Relaxed surfaces of BRh (P63/mmc)

Miller indices refer to the conventional cell with roughly a = 3.3 Å, c = 4.2 Å. A slab's termination, or an adsorbate's site, needn't be the most stable one. Unless it was free, the lattice is the bulk crystal's, which may come from another functional.

A (10-12) slab (14 B and 14 Rh atoms), relaxed in r2SCAN+rVV10:
28
Lattice="3.3572 0 0 0 7.1222 0 0 0 24.9726" pbc="T T F"
Rh 1.679 6.78 7.32
B 0 1 7.445
B 1.679 4.622 7.573
Rh 1.679 2.476 7.699
Rh 0 4.455 8.759
B 0 2.256 8.978
B 1.679 5.878 9.143
Rh 0 0.126 9.468
Rh 1.679 2.136 10.515
B 0 3.497 10.736
B 1.679 7.1 10.835
Rh 1.679 4.908 11.073
Rh 0 6.91 12.246
B 1.679 1.188 12.486
B 0 4.749 12.486
Rh 0 2.589 12.727
Rh 1.679 4.591 13.9
B 1.679 2.399 14.137
B 0 6.002 14.237
Rh 1.679 0.241 14.457
Rh 0 2.251 15.505
B 1.679 3.621 15.83
B 0 0.121 15.995
Rh 0 5.043 16.214
Rh 1.679 7.022 17.273
B 1.679 4.877 17.399
B 0 1.376 17.528
Rh 1.679 2.719 17.652

A (10-11) slab (28 B and 28 Rh atoms), relaxed in r2SCAN+rVV10:
56
Lattice="5.3089 0 0 -2.123 6.3699 0 0 0 30.9584" pbc="T T F"
B 3.133 6.368 7.621
Rh 2.209 2.526 8.176
Rh 1.313 5.738 8.214
B 1.497 0.518 8.332
B 0.467 3.684 8.399
Rh -0.391 1.745 8.614
Rh -1.325 4.779 8.593
B 2.998 1.045 9.434
B 2.021 4.175 9.477
Rh 1.261 0.42 10.55
Rh 0.221 3.619 10.597
B 4.682 1.557 10.687
B 3.612 4.744 10.673
Rh 2.871 2.719 10.94
Rh 1.804 5.915 10.957
B 1.019 2.104 11.915
B -0.054 5.299 11.914
Rh 4.493 1.497 12.917
Rh 3.433 4.685 12.913
B 2.624 2.646 13.086
B 1.564 5.828 13.089
Rh 1.838 0.614 13.315
Rh 0.784 3.799 13.326
B 4.229 3.179 14.283
B 3.167 6.365 14.287
Rh 2.392 2.566 15.281
Rh 1.33 5.753 15.282
B 1.592 0.531 15.474
B 0.535 3.717 15.485
Rh -0.265 1.682 15.678
Rh -1.326 4.865 15.676
B 3.207 1.069 16.676
B 2.146 4.253 16.672
Rh 1.343 0.448 17.633
Rh 0.288 3.633 17.644
B -0.497 1.602 17.872
B -1.56 4.79 17.869
Rh 2.943 2.751 18.041
Rh 1.88 5.933 18.045
B 1.108 2.143 19.043
B 0.058 5.319 19.045
Rh 4.565 1.529 20.018
Rh 3.509 4.702 20.002
B 2.754 2.69 20.271
B 1.701 5.874 20.285
Rh 1.906 0.629 20.361
Rh 0.866 3.827 20.409
B 0.106 0.073 21.481
B -0.871 3.203 21.524
Rh 2.518 2.503 22.344
Rh 1.328 5.838 22.365
B 1.66 0.563 22.56
B 0.63 3.729 22.626
Rh -1.309 4.88 22.744
Rh -0.082 1.722 22.782
B 2.18 4.25 23.338

A (11-23) slab (40 B and 40 Rh atoms), relaxed in r2SCAN+rVV10:
80
Lattice="7.1222 0 0 2.3747 10.6166 0 0 0 24.9577" pbc="T T F"
B 0.84 0.636 7.496
Rh 5.981 0.566 7.604
Rh 3.507 5.828 7.605
B 2.325 4.149 7.847
B 7.097 9.369 7.893
Rh 0.891 2.614 7.976
Rh 5.699 7.815 8.077
B 5.799 2.595 8.244
B 3.473 7.801 8.252
Rh 3.709 2.662 8.474
Rh 8.466 7.929 8.505
B 2.237 1.049 8.659
B 6.988 6.329 8.746
Rh 3.287 9.852 8.946
Rh 5.7 4.662 9.008
B 3.53 4.72 9.274
B 8.239 10.005 9.286
Rh 1.281 4.856 9.521
Rh 6.016 10.187 9.488
B 7.002 3.156 9.761
B 4.702 8.416 9.769
Rh 5.651 1.472 10.151
Rh 3.296 6.775 10.166
B 3.453 1.582 10.279
B 8.208 6.872 10.304
Rh 1.307 1.632 10.59
Rh 6.071 6.951 10.676
B 4.699 5.248 10.828
B 9.435 10.581 10.857
Rh 3.3 3.607 11.148
Rh 8.057 8.92 11.148
B 1.126 3.701 11.366
B 5.892 9.02 11.393
Rh 6.107 3.794 11.69
Rh 3.74 9.102 11.659
B 4.732 2.122 11.96
B 2.386 7.424 11.981
Rh 3.335 0.455 12.177
Rh 8.113 5.754 12.195
B 1.175 0.538 12.455
B 5.95 5.833 12.503
Rh 6.134 0.617 12.763
Rh 3.79 5.916 12.781
B 2.393 4.249 12.997
B 7.113 9.563 12.977
Rh 1.018 2.577 13.268
Rh 5.759 7.885 13.298
B 5.999 2.67 13.592
B 3.608 7.967 13.565
Rh 3.825 2.764 13.81
Rh 8.565 8.067 13.809
B 2.427 1.123 14.13
B 7.187 6.407 14.101
Rh 3.429 10.036 14.282
Rh 5.818 4.739 14.368
B 3.672 4.789 14.679
B 8.414 10.115 14.654
Rh 1.474 4.899 14.806
Rh 6.204 10.213 14.792
B 7.245 3.215 15.197
B 4.797 8.572 15.188
Rh 5.845 1.515 15.436
Rh 3.484 6.801 15.47
B 3.595 1.651 15.684
B 8.383 6.983 15.672
Rh 1.426 1.709 15.949
Rh 6.212 7.136 16.011
B 0.137 0.042 16.211
B 4.888 5.322 16.299
Rh 3.416 3.709 16.484
Rh 8.156 9.059 16.453
B 1.327 3.776 16.714
B 6.027 9.187 16.706
Rh 3.801 9.172 16.881
Rh 6.234 3.757 16.982
B 4.8 2.222 17.111
B 2.402 7.618 17.065
Rh 3.619 0.543 17.353
Rh 8.266 5.805 17.354
B 6.285 5.735 17.462

A (10-13) slab (36 B and 36 Rh atoms), relaxed in r2SCAN+rVV10:
72
Lattice="6.7144 0 0 1.6786 9.6432 0 0 0 25.4994" pbc="T T F"
B 6.715 1.001 7.406
Rh 1.624 2.171 7.783
Rh 5.094 2.173 7.782
B 1.68 4.266 7.924
B 5.035 4.275 7.921
Rh 1.679 6.413 8.021
Rh 5.035 6.432 8.024
B 3.358 7.725 8.371
B 6.714 7.724 8.36
Rh 1.679 9.116 8.71
Rh 5.036 9.15 8.832
B 3.361 1.675 8.903
B 6.714 1.767 9.091
Rh 3.361 3.898 9.053
Rh 6.711 3.946 9.096
B 1.676 5.238 9.689
B 5.038 5.244 9.691
B 3.38 8.7 10.12
B 6.693 8.703 10.115
Rh 3.354 6.532 10.223
Rh 6.716 6.541 10.215
Rh 1.686 1.232 10.369
Rh 5.031 1.23 10.37
B 3.358 2.562 10.796
B 6.715 2.595 10.862
Rh 1.689 3.911 11.394
Rh 5.026 3.908 11.396
B 1.679 6.139 11.55
B 5.035 6.126 11.547
Rh 1.673 8.339 11.576
Rh 5.041 8.32 11.611
B 3.359 9.61 12.108
B 6.712 9.616 12.122
Rh 3.356 1.325 12.619
Rh 6.716 1.332 12.634
B 3.357 3.508 12.75
B 6.714 3.508 12.75
Rh 3.358 5.691 12.88
Rh 6.713 5.683 12.865
B 1.681 7.043 13.378
B 5.034 7.049 13.392
B 5.035 0.877 13.95
Rh 3.352 8.338 13.889
Rh 6.72 8.32 13.923
B 1.68 0.89 13.952
Rh 1.689 3.108 14.104
Rh 5.026 3.104 14.105
B 6.714 4.421 14.637
B 3.357 4.454 14.704
Rh 1.684 5.785 15.13
Rh 5.029 5.784 15.131
Rh 3.36 0.483 15.276
Rh 6.713 0.474 15.285
B 1.7 7.956 15.385
B 5.013 7.959 15.379
B 1.677 1.771 15.808
B 5.038 1.777 15.81
Rh 3.354 3.118 16.447
Rh 6.718 3.07 16.404
B 6.714 5.248 16.409
B 3.354 5.341 16.596
Rh 3.358 7.509 16.668
Rh 6.714 7.543 16.79
B 1.679 8.934 17.139
B 5.035 8.934 17.128
Rh 1.679 0.583 17.476
Rh 5.036 0.603 17.478
B 1.679 2.74 17.578
B 5.034 2.75 17.576
Rh 1.62 4.843 17.717
Rh 5.091 4.845 17.716
B 6.714 6.015 18.094
